Relaxed surfaces of AgCu3O4 (Pmmm)

Miller indices refer to the conventional cell with roughly a = 6.3 Å, b = 2.8 Å, c = 5.2 Å. A slab's termination, or an adsorbate's site, needn't be the most stable one. Unless it was free, the lattice is the bulk crystal's, which may come from another functional.

A (201) slab (8 Ag, 24 Cu and 32 O atoms), relaxed in r2SCAN:
64
Lattice="5.7299 0 0 -0.0321 12.1384 0 0 0 24.2839" pbc="T T F"
O 0.21 7.512 7.431
O 3.075 7.512 7.432
O 0.146 3.992 7.61
O 3.011 3.992 7.61
Cu 1.643 8.684 7.673
Cu 4.508 8.684 7.673
Cu 0.144 5.778 7.938
Cu 3.009 5.778 7.938
O 0.21 9.849 7.858
O 3.075 9.849 7.858
Cu 1.577 2.921 8.188
Cu 4.442 2.921 8.188
Ag 0.171 11.884 8.166
Ag 3.036 11.884 8.166
O 0.141 1.804 8.797
O 3.006 1.804 8.797
O 2.812 5.788 9.868
O 5.677 5.788 9.868
Cu 1.385 4.65 10.457
Cu 4.25 4.65 10.457
O 2.793 11.932 10.559
O 5.658 11.932 10.559
Ag 2.803 7.72 10.732
Ag 5.668 7.72 10.732
Cu 0.01 1.682 10.755
Cu 2.875 1.682 10.755
O 2.814 3.558 11.006
O 5.679 3.558 11.006
Cu 1.361 10.814 11.058
Cu 4.226 10.814 11.058
O 2.792 9.668 11.591
O 5.657 9.668 11.591
O 0.009 1.502 12.692
O 2.874 1.502 12.692
Cu 1.44 0.356 13.225
Cu 4.305 0.356 13.225
O -0.014 7.612 13.277
O 2.851 7.612 13.277
Cu 2.791 9.488 13.529
Cu 5.656 9.488 13.529
Ag -0.002 3.45 13.552
Ag 2.863 3.45 13.552
O -0.025 11.377 13.725
O 2.84 11.377 13.725
Cu 1.415 6.52 13.827
Cu 4.28 6.52 13.827
O -0.012 5.382 14.416
O 2.853 5.382 14.416
O 2.66 9.366 15.487
O 5.525 9.366 15.487
Cu 1.224 8.249 16.096
Cu 4.089 8.249 16.096
Ag 2.597 11.424 16.118
Ag 5.462 11.424 16.118
Cu 2.657 5.392 16.346
Cu 5.522 5.392 16.346
O 2.59 1.321 16.426
O 5.455 1.321 16.426
Cu 1.158 2.486 16.611
Cu 4.023 2.486 16.611
O 2.655 7.178 16.674
O 5.52 7.178 16.674
O 2.591 3.658 16.852
O 5.456 3.658 16.852

A (301) slab (12 Ag, 36 Cu and 48 O atoms, net moment 2.4 μB), relaxed in r2SCAN:
96
Lattice="5.7299 0 0 -0.0321 16.7308 0 0 0 26.2642" pbc="T T F"
O 0.068 4.119 7.383
O 2.975 4.13 7.383
Ag 1.488 0.081 7.709
Cu 1.522 3.039 7.883
Cu 4.38 2.991 7.86
O 2.967 7.594 7.939
O 0.108 7.588 7.966
Cu 0.066 5.788 8.098
Cu 2.959 5.795 8.111
O 0.082 1.866 8.35
O 2.946 1.855 8.33
Cu 1.537 8.736 8.297
Cu 4.402 8.738 8.296
O 0.108 9.881 8.591
O 2.964 9.885 8.566
Ag 2.937 11.823 9.24
Ag 0.075 11.825 9.255
O 0.034 16.122 9.482
O 2.898 16.122 9.459
Cu 4.329 14.942 9.834
Cu 1.469 14.924 9.896
O 2.812 5.357 9.992
O 5.679 5.357 9.989
Cu 2.927 1.206 10.127
Cu 5.726 1.203 10.135
O 2.917 13.716 10.246
O 0.016 13.723 10.263
Cu 1.386 4.153 10.451
Cu 4.252 4.16 10.456
O 2.816 2.978 10.897
O 5.675 2.982 10.913
Ag -0.013 7.198 11.062
Ag 2.855 7.187 11.081
O 0.003 11.389 11.629
O 2.896 11.384 11.606
O 2.9 0.595 11.948
Cu 1.45 10.202 11.908
Cu 4.311 10.2 11.917
O 5.703 0.605 11.968
O 0.002 8.983 12.23
O 2.894 8.978 12.239
Cu 2.872 13.199 12.152
Cu 5.7 13.205 12.158
Cu 1.401 16.143 12.34
Cu 4.271 16.137 12.331
O 2.861 14.999 12.734
O 5.676 15.002 12.767
Ag -0.003 2.469 13.137
Ag 2.862 2.468 13.136
O 0.015 6.665 13.506
O 2.831 6.668 13.538
Cu 1.42 5.53 13.942
Cu 4.29 5.524 13.934
O 2.797 12.689 14.034
O 5.69 12.683 14.043
Cu -0.008 8.461 14.115
Cu 2.82 8.468 14.12
O 0.02 4.332 14.308
O 2.824 4.341 14.324
Cu 1.38 11.467 14.356
Cu 4.241 11.465 14.364
O 5.688 10.278 14.643
O 2.795 10.283 14.667
Ag -0.024 14.469 15.211
Ag 2.837 14.48 15.192
O 0.05 1.955 15.362
O 2.909 1.958 15.375
Cu 1.473 0.776 15.817
Cu 4.34 0.783 15.822
O 5.679 7.944 16.009
O 2.778 7.951 16.026
Cu -0.001 3.734 16.14
Cu 2.798 3.729 16.145
O 0.015 16.31 16.284
O 2.881 16.31 16.28
Cu 1.366 6.725 16.439
Cu 4.226 6.743 16.377
O 2.796 5.544 16.814
O 5.66 5.546 16.793
Ag 2.76 9.843 17.032
Ag 5.622 9.842 17.017
O 2.734 11.782 17.704
O 5.59 11.786 17.679
O 2.781 3.08 17.942
O 5.646 3.07 17.925
Cu 1.296 12.929 17.976
Cu 4.16 12.931 17.975
Cu 2.738 15.872 18.161
Cu 5.63 15.879 18.175
O 2.731 14.073 18.335
O 5.59 14.078 18.308
Cu 1.348 1.944 18.413
Cu 4.206 1.897 18.39
Ag 4.23 4.855 18.565
O 2.754 0.805 18.889
O 5.661 0.817 18.891
